Relaxed structures from a DFT study of these cases:
- a 2-atom Mg cluster on Si(111), with one H on each top Si atom
- a single Mg adatom on Si(111), with one H on each top Si atom
- a 3-atom Mg cluster on Si(111), with one H on each top Si atom
- a 4-atom Mg cluster on Si(111), with one H on each top Si atom
- a 5-atom Mg cluster on Si(111), with one H on each top Si atom
- a 6-atom Mg cluster on Si(111), with one H on each top Si atom

They can include metastable forms and reference structures, such as a clean host or a free molecule. Learned potentials proposed many of the starting structures, and made any amorphous part.

A slab (H18MgSi54), relaxed in r2SCAN+rVV10 with the first 27 atoms held:
73
Lattice="11.531 0 0 -5.7655 9.9861 0 0 0 28.5" pbc="T T F"
H 1.922 1.11 2
H 5.766 1.11 2
H 9.609 1.11 2
H 0 4.438 2
H 3.844 4.438 2
H 7.687 4.438 2
H -1.922 7.767 2
H 1.922 7.767 2
H 5.766 7.767 2
Si 1.922 1.11 3.496
Si 5.766 1.11 3.496
Si 9.609 1.11 3.496
Si 0 4.438 3.496
Si 3.844 4.438 3.496
Si 7.687 4.438 3.496
Si -1.922 7.767 3.496
Si 1.922 7.767 3.496
Si 5.766 7.767 3.496
Si 0 0 4.28
Si 3.844 0 4.28
Si 7.687 0 4.28
Si -1.922 3.329 4.28
Si 1.922 3.329 4.28
Si 5.766 3.329 4.28
Si -3.844 6.657 4.28
Si 0 6.657 4.28
Si 3.844 6.657 4.28
Si 0 0 6.629
Si 3.843 0 6.629
Si 7.687 0 6.629
Si -1.922 3.329 6.629
Si 1.922 3.33 6.63
Si 5.765 3.329 6.629
Si -3.844 6.658 6.629
Si 0.001 6.657 6.63
Si 3.843 6.657 6.63
Si 0 2.219 7.409
Si 3.843 2.219 7.409
Si 7.687 2.22 7.411
Si -1.923 5.549 7.409
Si 1.921 5.548 7.417
Si 5.765 5.549 7.409
Si -3.844 8.877 7.412
Si -0.001 8.877 7.409
Si 3.844 8.877 7.409
Si -0.001 2.218 9.761
Si 3.843 2.218 9.76
Si 7.687 2.22 9.763
Si -1.924 5.549 9.761
Si 1.921 5.548 9.773
Si 5.766 5.549 9.761
Si -3.844 8.877 9.765
Si -0.002 8.878 9.761
Si 3.844 8.878 9.76
Si 1.921 1.111 10.52
Si 5.764 1.11 10.519
Si 9.608 1.11 10.519
Si -0.005 4.436 10.518
Si 3.847 4.436 10.517
Si 7.686 4.439 10.519
Si -1.922 7.767 10.521
Si 1.921 7.773 10.517
Si 5.764 7.767 10.521
H 1.921 1.115 12.016
H 5.762 1.11 12.015
H 9.61 1.109 12.015
H -0.013 4.432 12.016
H 3.855 4.432 12.015
H 7.686 4.441 12.015
H -1.92 7.766 12.017
H 1.921 7.782 12.015
H 5.761 7.766 12.017
Mg 1.931 5.551 14.494

A slab (H18MgSi54), relaxed in r2SCAN+rVV10 with the first 27 atoms held:
73
Lattice="11.531 0 0 -5.7655 9.9861 0 0 0 28.5" pbc="T T F"
H 1.922 1.11 2
H 5.766 1.11 2
H 9.609 1.11 2
H 0 4.438 2
H 3.844 4.438 2
H 7.687 4.438 2
H -1.922 7.767 2
H 1.922 7.767 2
H 5.766 7.767 2
Si 1.922 1.11 3.496
Si 5.766 1.11 3.496
Si 9.609 1.11 3.496
Si 0 4.438 3.496
Si 3.844 4.438 3.496
Si 7.687 4.438 3.496
Si -1.922 7.767 3.496
Si 1.922 7.767 3.496
Si 5.766 7.767 3.496
Si 0 0 4.28
Si 3.844 0 4.28
Si 7.687 0 4.28
Si -1.922 3.329 4.28
Si 1.922 3.329 4.28
Si 5.766 3.329 4.28
Si -3.844 6.657 4.28
Si 0 6.657 4.28
Si 3.844 6.657 4.28
Si 0 0 6.628
Si 3.845 -0.001 6.628
Si 7.686 -0.001 6.628
Si -1.922 3.329 6.628
Si 1.922 3.329 6.628
Si 5.766 3.33 6.629
Si 0 6.659 6.628
Si 3.845 6.657 6.629
Si 7.687 6.657 6.629
Si 0 2.219 7.412
Si 3.844 2.218 7.411
Si 7.687 2.218 7.411
Si -1.921 5.548 7.411
Si 1.921 5.548 7.411
Si 5.766 5.548 7.42
Si -3.843 8.877 7.411
Si 0 8.877 7.417
Si 3.843 8.877 7.411
Si 0 2.219 9.763
Si 3.844 2.216 9.761
Si 7.688 2.217 9.761
Si -1.92 5.549 9.761
Si 1.919 5.549 9.761
Si 5.766 5.548 9.774
Si -3.842 8.878 9.76
Si 0 8.877 9.771
Si 3.842 8.878 9.761
Si 1.922 1.109 10.523
Si 5.765 1.112 10.527
Si 9.61 1.11 10.524
Si 0 4.438 10.524
Si 3.838 4.435 10.52
Si 7.693 4.435 10.52
Si -1.924 7.766 10.526
Si 1.924 7.766 10.527
Si 5.766 7.773 10.52
H 1.923 1.108 12.019
H 5.765 1.121 12.023
H 9.608 1.109 12.019
H 0 4.44 12.019
H 3.835 4.433 12.02
H 7.697 4.433 12.02
H -1.933 7.762 12.022
H 1.931 7.762 12.023
H 5.767 7.778 12.019
Mg 5.763 5.538 14.314

A slab (H18MgSi54), relaxed in PBEsol with the first 27 atoms held:
73
Lattice="11.531 0 0 -5.7655 9.9861 0 0 0 28.5" pbc="T T F"
H 1.922 1.11 2
H 5.766 1.11 2
H 9.609 1.11 2
H 0 4.438 2
H 3.844 4.438 2
H 7.687 4.438 2
H -1.922 7.767 2
H 1.922 7.767 2
H 5.766 7.767 2
Si 1.922 1.11 3.496
Si 5.766 1.11 3.496
Si 9.609 1.11 3.496
Si 0 4.438 3.496
Si 3.844 4.438 3.496
Si 7.687 4.438 3.496
Si -1.922 7.767 3.496
Si 1.922 7.767 3.496
Si 5.766 7.767 3.496
Si 0 0 4.28
Si 3.844 0 4.28
Si 7.687 0 4.28
Si -1.922 3.329 4.28
Si 1.922 3.329 4.28
Si 5.766 3.329 4.28
Si -3.844 6.657 4.28
Si 0 6.657 4.28
Si 3.844 6.657 4.28
Si 0.001 -0.001 6.624
Si 3.843 -0.001 6.624
Si 7.687 0 6.625
Si -1.922 3.329 6.625
Si 1.922 3.33 6.627
Si 5.766 3.329 6.625
Si -3.844 6.658 6.624
Si 0.002 6.656 6.627
Si 3.842 6.656 6.627
Si 0.001 2.218 7.405
Si 3.843 2.218 7.405
Si 7.688 2.219 7.407
Si -1.922 5.549 7.405
Si 1.922 5.548 7.418
Si 5.766 5.549 7.405
Si -3.844 8.876 7.408
Si -0.001 8.876 7.405
Si 3.845 8.876 7.405
Si 0 2.216 9.752
Si 3.844 2.216 9.752
Si 7.688 2.219 9.755
Si -1.924 5.55 9.752
Si 1.922 5.548 9.771
Si 5.768 5.55 9.752
Si -3.843 8.876 9.756
Si -0.003 8.878 9.752
Si 3.847 8.878 9.752
Si 1.922 1.109 10.513
Si 5.766 1.11 10.512
Si 9.609 1.11 10.512
Si -0.008 4.434 10.509
Si 3.852 4.434 10.509
Si 7.688 4.438 10.512
Si -1.922 7.767 10.513
Si 1.922 7.776 10.509
Si 5.766 7.767 10.513
H 1.922 1.111 12.02
H 5.764 1.109 12.019
H 9.611 1.109 12.019
H 0 4.438 12.025
H 3.845 4.437 12.025
H 7.688 4.439 12.019
H -1.921 7.766 12.02
H 1.922 7.768 12.024
H 5.764 7.766 12.02
Mg 1.918 5.547 13.73

A slab (H18MgSi54), relaxed in rev-vdW-DF2 with the first 27 atoms held:
73
Lattice="11.531 0 0 -5.7655 9.9861 0 0 0 28.5" pbc="T T F"
H 1.922 1.11 2
H 5.766 1.11 2
H 9.609 1.11 2
H 0 4.438 2
H 3.844 4.438 2
H 7.687 4.438 2
H -1.922 7.767 2
H 1.922 7.767 2
H 5.766 7.767 2
Si 1.922 1.11 3.496
Si 5.766 1.11 3.496
Si 9.609 1.11 3.496
Si 0 4.438 3.496
Si 3.844 4.438 3.496
Si 7.687 4.438 3.496
Si -1.922 7.767 3.496
Si 1.922 7.767 3.496
Si 5.766 7.767 3.496
Si 0 0 4.28
Si 3.844 0 4.28
Si 7.687 0 4.28
Si -1.922 3.329 4.28
Si 1.922 3.329 4.28
Si 5.766 3.329 4.28
Si -3.844 6.657 4.28
Si 0 6.657 4.28
Si 3.844 6.657 4.28
Si 0 0 6.637
Si 3.843 0 6.637
Si 7.687 0 6.637
Si -1.922 3.329 6.637
Si 1.922 3.33 6.638
Si 5.765 3.329 6.637
Si -3.844 6.658 6.637
Si 0.001 6.657 6.638
Si 3.843 6.657 6.638
Si 0 2.219 7.425
Si 3.843 2.219 7.425
Si 7.687 2.22 7.427
Si -1.923 5.549 7.426
Si 1.921 5.548 7.434
Si 5.765 5.549 7.426
Si -3.844 8.877 7.429
Si -0.001 8.877 7.426
Si 3.844 8.877 7.425
Si -0.001 2.218 9.785
Si 3.843 2.218 9.784
Si 7.687 2.22 9.787
Si -1.924 5.549 9.785
Si 1.921 5.548 9.797
Si 5.766 5.549 9.785
Si -3.844 8.877 9.789
Si -0.002 8.878 9.785
Si 3.844 8.878 9.784
Si -0.005 4.436 10.549
Si 3.847 4.436 10.549
Si 1.921 7.773 10.549
Si 1.921 1.111 10.552
Si 5.764 1.11 10.55
Si 9.608 1.11 10.551
Si 7.686 4.439 10.551
Si -1.922 7.767 10.552
Si 5.764 7.767 10.552
H 1.921 1.115 12.058
H 5.762 1.11 12.057
H 9.61 1.109 12.057
H -0.013 4.432 12.058
H 3.855 4.432 12.057
H 7.686 4.441 12.057
H -1.92 7.766 12.059
H 1.921 7.782 12.057
H 5.761 7.766 12.059
Mg 1.931 5.551 14.536

A slab (H18Mg2Si54), relaxed in r2SCAN+rVV10 with the first 27 atoms held:
74
Lattice="11.531 0 0 -5.7655 9.9861 0 0 0 28.5" pbc="T T F"
H 1.922 1.11 2
H 5.766 1.11 2
H 9.609 1.11 2
H 0 4.438 2
H 3.844 4.438 2
H 7.687 4.438 2
H -1.922 7.767 2
H 1.922 7.767 2
H 5.766 7.767 2
Si 1.922 1.11 3.496
Si 5.766 1.11 3.496
Si 9.609 1.11 3.496
Si 0 4.438 3.496
Si 3.844 4.438 3.496
Si 7.687 4.438 3.496
Si -1.922 7.767 3.496
Si 1.922 7.767 3.496
Si 5.766 7.767 3.496
Si 0 0 4.28
Si 3.844 0 4.28
Si 7.687 0 4.28
Si -1.922 3.329 4.28
Si 1.922 3.329 4.28
Si 5.766 3.329 4.28
Si -3.844 6.657 4.28
Si 0 6.657 4.28
Si 3.844 6.657 4.28
Si 3.841 0.001 6.632
Si 7.684 0.001 6.632
Si 11.528 0.001 6.632
Si 1.918 3.331 6.634
Si 5.763 3.332 6.634
Si 9.606 3.33 6.633
Si -0.002 6.659 6.633
Si 3.84 6.657 6.635
Si 7.683 6.659 6.633
Si -0.006 2.221 7.424
Si 3.838 2.221 7.423
Si 7.681 2.221 7.425
Si -1.928 5.552 7.422
Si 1.915 5.551 7.433
Si 5.76 5.552 7.433
Si -3.848 8.879 7.426
Si -0.006 8.879 7.427
Si 3.838 8.878 7.424
Si -0.01 2.222 9.779
Si 3.835 2.218 9.777
Si 7.679 2.222 9.779
Si -1.931 5.554 9.775
Si 1.909 5.551 9.791
Si 5.759 5.551 9.792
Si -3.851 8.882 9.781
Si -0.01 8.881 9.782
Si 3.835 8.883 9.777
Si 1.909 1.116 10.549
Si 9.598 1.115 10.549
Si -0.019 4.44 10.549
Si 3.832 4.436 10.542
Si 7.683 4.441 10.549
Si 1.912 7.778 10.547
Si 5.754 7.778 10.546
Si 5.755 1.116 10.55
Si -1.933 7.771 10.551
H 1.909 1.119 12.046
H 5.75 1.119 12.046
H 9.596 1.114 12.045
H -0.032 4.44 12.047
H 3.828 4.425 12.045
H 7.691 4.44 12.047
H -1.936 7.769 12.048
H 1.911 7.781 12.048
H 5.751 7.783 12.046
Mg 2.166 5.582 14.297
Mg 5.515 5.604 14.292

A slab (H18Mg2Si54), relaxed in r2SCAN+rVV10 with the first 27 atoms held:
74
Lattice="11.531 0 0 -5.7655 9.9861 0 0 0 28.5" pbc="T T F"
H 1.922 1.11 2
H 5.766 1.11 2
H 9.609 1.11 2
H 0 4.438 2
H 3.844 4.438 2
H 7.687 4.438 2
H -1.922 7.767 2
H 1.922 7.767 2
H 5.766 7.767 2
Si 1.922 1.11 3.496
Si 5.766 1.11 3.496
Si 9.609 1.11 3.496
Si 0 4.438 3.496
Si 3.844 4.438 3.496
Si 7.687 4.438 3.496
Si -1.922 7.767 3.496
Si 1.922 7.767 3.496
Si 5.766 7.767 3.496
Si 0 0 4.28
Si 3.844 0 4.28
Si 7.687 0 4.28
Si -1.922 3.329 4.28
Si 1.922 3.329 4.28
Si 5.766 3.329 4.28
Si -3.844 6.657 4.28
Si 0 6.657 4.28
Si 3.844 6.657 4.28
Si 3.84 0.001 6.632
Si 7.685 0.002 6.633
Si 11.528 0.001 6.633
Si 1.919 3.331 6.634
Si 5.763 3.33 6.634
Si 9.606 3.33 6.633
Si -0.003 6.659 6.63
Si 3.84 6.659 6.634
Si 7.685 6.66 6.632
Si -0.005 2.222 7.426
Si 3.838 2.221 7.425
Si 7.682 2.222 7.429
Si -1.927 5.552 7.423
Si 1.914 5.552 7.427
Si 5.761 5.552 7.425
Si -3.849 8.88 7.429
Si -0.006 8.879 7.423
Si 3.839 8.879 7.426
Si -0.008 2.223 9.781
Si 3.837 2.219 9.779
Si 7.679 2.224 9.785
Si -1.929 5.554 9.776
Si 1.909 5.555 9.783
Si 5.762 5.553 9.779
Si -3.852 8.881 9.786
Si -0.009 8.88 9.776
Si 3.836 8.882 9.781
Si 5.756 1.111 10.549
Si -0.014 4.443 10.548
Si 3.834 4.444 10.53
Si 7.681 4.446 10.549
Si -1.931 7.772 10.549
Si 1.911 7.777 10.548
Si 1.912 1.117 10.551
Si 9.599 1.115 10.551
Si 5.754 7.772 10.551
H 1.913 1.124 12.048
H 5.751 1.106 12.046
H 9.598 1.116 12.047
H -0.019 4.444 12.047
H 3.831 4.445 12.034
H 7.683 4.453 12.046
H -1.928 7.77 12.045
H 1.907 7.781 12.046
H 5.748 7.767 12.048
Mg 2.341 5.302 14.386
Mg 5.247 3.647 14.469

A slab (H18Mg2Si54), relaxed in r2SCAN+rVV10 with the first 27 atoms held:
74
Lattice="11.531 0 0 -5.7655 9.9861 0 0 0 28.5" pbc="T T F"
H 1.922 1.11 2
H 5.766 1.11 2
H 9.609 1.11 2
H 0 4.438 2
H 3.844 4.438 2
H 7.687 4.438 2
H -1.922 7.767 2
H 1.922 7.767 2
H 5.766 7.767 2
Si 1.922 1.11 3.496
Si 5.766 1.11 3.496
Si 9.609 1.11 3.496
Si 0 4.438 3.496
Si 3.844 4.438 3.496
Si 7.687 4.438 3.496
Si -1.922 7.767 3.496
Si 1.922 7.767 3.496
Si 5.766 7.767 3.496
Si 0 0 4.28
Si 3.844 0 4.28
Si 7.687 0 4.28
Si -1.922 3.329 4.28
Si 1.922 3.329 4.28
Si 5.766 3.329 4.28
Si -3.844 6.657 4.28
Si 0 6.657 4.28
Si 3.844 6.657 4.28
Si 3.844 0 6.625
Si 7.689 -0.001 6.629
Si -1.921 3.328 6.627
Si 1.923 3.329 6.627
Si 5.765 3.328 6.627
Si -3.844 6.658 6.626
Si 0.001 6.656 6.628
Si 3.842 6.658 6.63
Si -5.765 9.984 6.627
Si 0.002 2.217 7.405
Si 3.844 2.217 7.411
Si 7.687 2.219 7.41
Si -1.922 5.548 7.41
Si 1.923 5.546 7.418
Si 5.765 5.548 7.408
Si -3.842 8.877 7.411
Si 0 8.876 7.408
Si 3.846 8.877 7.419
Si 0.004 2.217 9.752
Si 3.845 2.215 9.76
Si 7.688 2.219 9.759
Si -1.922 5.547 9.759
Si 1.921 5.544 9.772
Si 5.77 5.545 9.754
Si -3.84 8.877 9.76
Si -0.004 8.878 9.757
Si 3.846 8.878 9.773
Si 1.921 1.109 10.523
Si 5.768 1.109 10.522
Si 9.613 1.117 10.52
Si -0.005 4.431 10.519
Si 3.851 4.434 10.514
Si 7.689 4.437 10.52
Si -1.921 7.764 10.522
Si 1.916 7.769 10.515
Si 5.773 7.761 10.514
H 1.918 1.112 12.018
H 5.767 1.107 12.018
H 9.619 1.133 12.017
H -0.014 4.418 12.017
H 3.845 4.438 12.019
H 7.686 4.438 12.016
H -1.918 7.766 12.018
H 1.907 7.776 12.02
H 5.768 7.763 12.018
Mg 2.203 5.677 14.132
Mg 3.848 8.579 14.124

A slab (H18Mg2Si54), relaxed in r2SCAN+rVV10 with the first 27 atoms held:
74
Lattice="11.531 0 0 -5.7655 9.9861 0 0 0 28.5" pbc="T T F"
H 1.922 1.11 2
H 5.766 1.11 2
H 9.609 1.11 2
H 0 4.438 2
H 3.844 4.438 2
H 7.687 4.438 2
H -1.922 7.767 2
H 1.922 7.767 2
H 5.766 7.767 2
Si 1.922 1.11 3.496
Si 5.766 1.11 3.496
Si 9.609 1.11 3.496
Si 0 4.438 3.496
Si 3.844 4.438 3.496
Si 7.687 4.438 3.496
Si -1.922 7.767 3.496
Si 1.922 7.767 3.496
Si 5.766 7.767 3.496
Si 0 0 4.28
Si 3.844 0 4.28
Si 7.687 0 4.28
Si -1.922 3.329 4.28
Si 1.922 3.329 4.28
Si 5.766 3.329 4.28
Si -3.844 6.657 4.28
Si 0 6.657 4.28
Si 3.844 6.657 4.28
Si 3.842 0.001 6.63
Si 7.688 0.001 6.632
Si 11.53 0 6.63
Si -1.923 3.33 6.63
Si 1.923 3.33 6.63
Si 5.763 3.33 6.629
Si -3.845 6.659 6.63
Si -0.001 6.657 6.631
Si 3.841 6.66 6.633
Si 0.001 2.22 7.407
Si 3.842 2.22 7.416
Si 7.684 2.221 7.412
Si -1.925 5.55 7.414
Si 1.92 5.548 7.42
Si 5.762 5.55 7.411
Si -3.845 8.878 7.413
Si -0.002 8.878 7.412
Si 3.843 8.879 7.423
Si 0 2.221 9.756
Si 3.84 2.22 9.771
Si 7.682 2.224 9.764
Si -1.927 5.55 9.766
Si 1.917 5.547 9.776
Si 5.763 5.548 9.762
Si -3.845 8.881 9.766
Si -0.009 8.882 9.764
Si 3.842 8.882 9.783
Si 1.916 1.113 10.529
Si 5.763 1.113 10.529
Si 9.608 1.125 10.522
Si -0.011 4.435 10.526
Si 3.844 4.44 10.526
Si 7.682 4.441 10.526
Si -1.927 7.768 10.528
Si 1.91 7.772 10.521
Si 5.768 7.765 10.522
H 1.908 1.114 12.025
H 5.766 1.11 12.026
H 9.615 1.144 12.021
H -0.02 4.42 12.024
H 3.847 4.445 12.027
H 7.68 4.441 12.022
H -1.926 7.771 12.025
H 1.894 7.766 12.027
H 5.77 7.763 12.025
Mg 2.092 5.83 14.234
Mg 3.819 8.681 14.172

A slab (H18Mg2Si54), relaxed in r2SCAN+rVV10 with the first 27 atoms held:
74
Lattice="11.531 0 0 -5.7655 9.9861 0 0 0 28.5" pbc="T T F"
H 1.922 1.11 2
H 5.766 1.11 2
H 9.609 1.11 2
H 0 4.438 2
H 3.844 4.438 2
H 7.687 4.438 2
H -1.922 7.767 2
H 1.922 7.767 2
H 5.766 7.767 2
Si 1.922 1.11 3.496
Si 5.766 1.11 3.496
Si 9.609 1.11 3.496
Si 0 4.438 3.496
Si 3.844 4.438 3.496
Si 7.687 4.438 3.496
Si -1.922 7.767 3.496
Si 1.922 7.767 3.496
Si 5.766 7.767 3.496
Si 0 0 4.28
Si 3.844 0 4.28
Si 7.687 0 4.28
Si -1.922 3.329 4.28
Si 1.922 3.329 4.28
Si 5.766 3.329 4.28
Si -3.844 6.657 4.28
Si 0 6.657 4.28
Si 3.844 6.657 4.28
Si -0.001 0 6.629
Si 3.842 0.006 6.631
Si 7.688 0.008 6.632
Si 1.925 3.323 6.629
Si 5.764 3.33 6.642
Si 9.602 3.323 6.631
Si -0.001 6.657 6.601
Si 3.849 6.657 6.629
Si 7.682 6.655 6.629
Si -0.002 2.219 7.414
Si 3.843 2.221 7.444
Si 7.682 2.222 7.449
Si 5.764 5.548 7.441
Si -1.915 5.551 7.377
Si 1.915 5.551 7.371
Si -3.844 8.876 7.413
Si 0 8.867 7.376
Si 3.843 8.877 7.415
Si 1.917 5.548 9.701
Si -1.898 5.557 9.712
Si 0.003 8.844 9.711
Si -0.003 2.221 9.765
Si 3.838 2.222 9.817
Si 7.678 2.224 9.825
Si 5.759 5.549 9.811
Si -3.841 8.873 9.765
Si 3.839 8.876 9.766
Si 1.909 1.102 10.537
Si 5.756 1.058 10.523
Si 9.613 1.106 10.54
Si 0.008 4.449 10.497
Si 3.818 4.452 10.546
Si 7.72 4.469 10.528
Si 1.917 7.749 10.498
Si -1.913 7.758 10.499
Si 5.764 7.777 10.536
H 5.742 0.885 12.016
H 1.893 1.093 12.035
H 9.633 1.094 12.037
H 0.012 4.474 11.995
H 3.458 4.639 12.029
H 7.864 4.567 12.021
H -1.892 7.747 11.996
H 1.895 7.731 11.995
H 5.764 7.791 12.034
Mg 5.691 3.331 12.749
Mg 3.345 4.478 14.404

A slab (H18Mg2Si54), relaxed in PBEsol with the first 27 atoms held:
74
Lattice="11.531 0 0 -5.7655 9.9861 0 0 0 28.5" pbc="T T F"
H 1.922 1.11 2
H 5.766 1.11 2
H 9.609 1.11 2
H 0 4.438 2
H 3.844 4.438 2
H 7.687 4.438 2
H -1.922 7.767 2
H 1.922 7.767 2
H 5.766 7.767 2
Si 1.922 1.11 3.496
Si 5.766 1.11 3.496
Si 9.609 1.11 3.496
Si 0 4.438 3.496
Si 3.844 4.438 3.496
Si 7.687 4.438 3.496
Si -1.922 7.767 3.496
Si 1.922 7.767 3.496
Si 5.766 7.767 3.496
Si 0 0 4.28
Si 3.844 0 4.28
Si 7.687 0 4.28
Si -1.922 3.329 4.28
Si 1.922 3.329 4.28
Si 5.766 3.329 4.28
Si -3.844 6.657 4.28
Si 0 6.657 4.28
Si 3.844 6.657 4.28
Si 3.84 0.002 6.622
Si 7.688 0.001 6.627
Si 11.53 0 6.625
Si -1.923 3.329 6.626
Si 1.921 3.33 6.625
Si 5.764 3.329 6.625
Si -3.845 6.658 6.625
Si 0 6.656 6.627
Si 3.841 6.659 6.628
Si 0 2.219 7.403
Si 3.842 2.22 7.404
Si 7.686 2.22 7.407
Si -1.923 5.549 7.407
Si 1.921 5.547 7.414
Si 5.763 5.549 7.403
Si -3.845 8.878 7.404
Si -0.004 8.879 7.397
Si 3.844 8.878 7.414
Si 0.001 2.219 9.75
Si 5.77 5.545 9.747
Si -0.016 8.886 9.741
Si 3.84 2.216 9.752
Si 7.684 2.221 9.755
Si -1.925 5.55 9.755
Si 1.917 5.546 9.769
Si -3.842 8.881 9.752
Si 3.843 8.882 9.769
Si 1.918 1.112 10.515
Si 5.763 1.113 10.513
Si 9.609 1.12 10.517
Si -0.009 4.434 10.517
Si 3.85 4.435 10.501
Si 7.687 4.439 10.514
Si -1.926 7.767 10.513
Si 1.904 7.777 10.491
Si 5.772 7.763 10.501
H 1.916 1.113 12.023
H 5.76 1.106 12.02
H 9.615 1.114 12.031
H 0 4.431 12.031
H 3.833 4.442 12.023
H 7.682 4.441 12.022
H -1.921 7.774 12.02
H 1.88 7.79 12.015
H 5.759 7.774 12.023
Mg 2.192 5.748 13.633
Mg 3.807 8.544 13.63

A slab (H18Mg2Si54), relaxed in rev-vdW-DF2 with the first 27 atoms held:
74
Lattice="11.531 0 0 -5.7655 9.9861 0 0 0 28.5" pbc="T T F"
H 1.922 1.11 2
H 5.766 1.11 2
H 9.609 1.11 2
H 0 4.438 2
H 3.844 4.438 2
H 7.687 4.438 2
H -1.922 7.767 2
H 1.922 7.767 2
H 5.766 7.767 2
Si 1.922 1.11 3.496
Si 5.766 1.11 3.496
Si 9.609 1.11 3.496
Si 0 4.438 3.496
Si 3.844 4.438 3.496
Si 7.687 4.438 3.496
Si -1.922 7.767 3.496
Si 1.922 7.767 3.496
Si 5.766 7.767 3.496
Si 0 0 4.28
Si 3.844 0 4.28
Si 7.687 0 4.28
Si -1.922 3.329 4.28
Si 1.922 3.329 4.28
Si 5.766 3.329 4.28
Si -3.844 6.657 4.28
Si 0 6.657 4.28
Si 3.844 6.657 4.28
Si 3.844 0 6.633
Si 7.689 -0.001 6.637
Si -1.921 3.328 6.635
Si 1.923 3.329 6.635
Si 5.765 3.328 6.635
Si -3.844 6.658 6.634
Si 0.001 6.656 6.636
Si 3.842 6.658 6.638
Si -5.765 9.984 6.635
Si 0.002 2.217 7.422
Si 3.844 2.217 7.427
Si 7.687 2.219 7.426
Si -1.922 5.548 7.426
Si 1.923 5.546 7.435
Si 5.765 5.548 7.425
Si -3.842 8.877 7.427
Si 0 8.876 7.425
Si 3.846 8.877 7.436
Si 0.004 2.217 9.776
Si 3.845 2.215 9.784
Si 7.688 2.219 9.783
Si -1.922 5.547 9.783
Si 1.921 5.544 9.796
Si 5.77 5.545 9.778
Si -3.84 8.877 9.784
Si -0.004 8.878 9.781
Si 3.846 8.878 9.797
Si 3.851 4.434 10.546
Si 1.916 7.769 10.547
Si 5.773 7.761 10.546
Si 1.921 1.109 10.554
Si 5.768 1.109 10.554
Si 9.613 1.117 10.551
Si -0.005 4.431 10.551
Si 7.689 4.437 10.551
Si -1.921 7.764 10.553
H 1.918 1.112 12.06
H 5.767 1.107 12.06
H 9.619 1.133 12.06
H -0.014 4.418 12.059
H 3.845 4.438 12.061
H 7.686 4.438 12.058
H -1.918 7.766 12.06
H 1.907 7.776 12.062
H 5.768 7.763 12.061
Mg 2.203 5.677 14.174
Mg 3.848 8.579 14.166

A slab (H18Mg3Si54), relaxed in r2SCAN+rVV10 with the first 27 atoms held:
75
Lattice="11.531 0 0 -5.7655 9.9861 0 0 0 28.5" pbc="T T F"
H 1.922 1.11 2
H 5.766 1.11 2
H 9.609 1.11 2
H 0 4.438 2
H 3.844 4.438 2
H 7.687 4.438 2
H -1.922 7.767 2
H 1.922 7.767 2
H 5.766 7.767 2
Si 1.922 1.11 3.496
Si 5.766 1.11 3.496
Si 9.609 1.11 3.496
Si 0 4.438 3.496
Si 3.844 4.438 3.496
Si 7.687 4.438 3.496
Si -1.922 7.767 3.496
Si 1.922 7.767 3.496
Si 5.766 7.767 3.496
Si 0 0 4.28
Si 3.844 0 4.28
Si 7.687 0 4.28
Si -1.922 3.329 4.28
Si 1.922 3.329 4.28
Si 5.766 3.329 4.28
Si -3.844 6.657 4.28
Si 0 6.657 4.28
Si 3.844 6.657 4.28
Si 3.844 -0.001 6.629
Si 7.685 0 6.637
Si 1.923 3.334 6.628
Si 5.765 3.332 6.633
Si 9.607 3.329 6.633
Si -0.001 6.659 6.637
Si 3.84 6.66 6.637
Si 7.685 6.656 6.633
Si 5.761 9.984 6.628
Si 0.002 2.219 7.407
Si 3.839 2.22 7.413
Si 7.683 2.222 7.43
Si -1.926 5.55 7.43
Si 1.917 5.55 7.436
Si 5.76 5.552 7.43
Si -3.848 8.88 7.413
Si -0.005 8.879 7.435
Si 3.839 8.88 7.435
Si -0.001 2.223 9.757
Si 3.833 2.219 9.762
Si 7.677 2.226 9.787
Si 1.912 5.548 9.797
Si -1.931 5.551 9.787
Si 5.756 5.556 9.787
Si -3.855 8.886 9.762
Si -0.014 8.884 9.795
Si 3.838 8.887 9.796
Si 1.911 1.116 10.539
Si 9.609 1.131 10.543
Si 3.836 4.431 10.542
Si -1.946 7.775 10.544
Si 5.748 1.122 10.551
Si -0.016 4.431 10.551
Si 7.675 4.446 10.555
Si 1.911 7.773 10.55
Si 5.763 7.779 10.55
H 1.907 1.118 12.034
H 5.722 1.142 12.048
H 9.626 1.154 12.043
H -0.028 4.396 12.048
H 3.84 4.411 12.042
H -1.969 7.784 12.044
H 5.789 7.791 12.047
H 7.673 4.447 12.052
H 1.91 7.778 12.073
Mg 3.334 6.679 13.993
Mg 0.251 7.082 13.995
Mg 2.135 9.546 13.997
